Relaxed crystal structures

Mo3SBr3 (R-3), relaxed in r2SCAN:
{"group": "R-3", "cell": {"a": 10.38, "c": 11.386}, "sites": [["Mo", "18f", 0.012, 0.1491, 0.4064], ["S", "6c", 0, 0, 0.2397], ["Br", "18f", 0.0163, 0.3782, 0.2609]]}

Ti4Mo3 (R-3), relaxed in r2SCAN:
{"group": "R-3", "cell": {"a": 11.943, "c": 5.464}, "sites": [["Mo", "18f", 0.2315, 0.047, 0.0776], ["Ti", "6c", 0, 0, 0.2506], ["Ti", "18f", 0.2442, 0.0404, 0.5776]]}

Sc4Mo3 (R-3), relaxed in r2SCAN:
{"group": "R-3", "cell": {"a": 12.603, "c": 5.97}, "sites": [["Mo", "18f", 0.2259, 0.0682, 0.0504], ["Sc", "6c", 0, 0, 0.2431], ["Sc", "18f", 0.25, 0.0382, 0.566]]}

Sc4Mo3 (R-3), relaxed in revTPSS:
{"group": "R-3", "cell": {"a": 12.446, "c": 5.917}, "sites": [["Mo", "18f", 0.2293, 0.0627, 0.0617], ["Sc", "6c", 0, 0, 0.2405], ["Sc", "18f", 0.2494, 0.0403, 0.5739]]}

Mo3Pd4 (R-3), relaxed in r2SCAN:
{"group": "R-3", "cell": {"a": 7.407, "c": 13.39}, "sites": [["Mo", "18f", 0.2382, 0.0509, 0.0766], ["Pd", "6c", 0, 0, 0.2466], ["Pd", "18f", 0.2427, 0.0546, 0.5813]]}

V4Mo3 (R-3), relaxed in r2SCAN:
{"group": "R-3", "cell": {"a": 11.522, "c": 5.194}, "sites": [["Mo", "18f", 0.2361, 0.0466, 0.0845], ["V", "6c", 0, 0, 0.2591], ["V", "18f", 0.2385, 0.0462, 0.5811]]}

ScTi3Mo3 (R-3), relaxed in r2SCAN:
{"group": "R-3", "cell": {"a": 12.149, "c": 5.501}, "sites": [["Mo", "18f", 0.2349, 0.048, 0.0725], ["Sc", "6c", 0, 0, 0.2494], ["Ti", "18f", 0.2496, 0.0414, 0.5767]]}
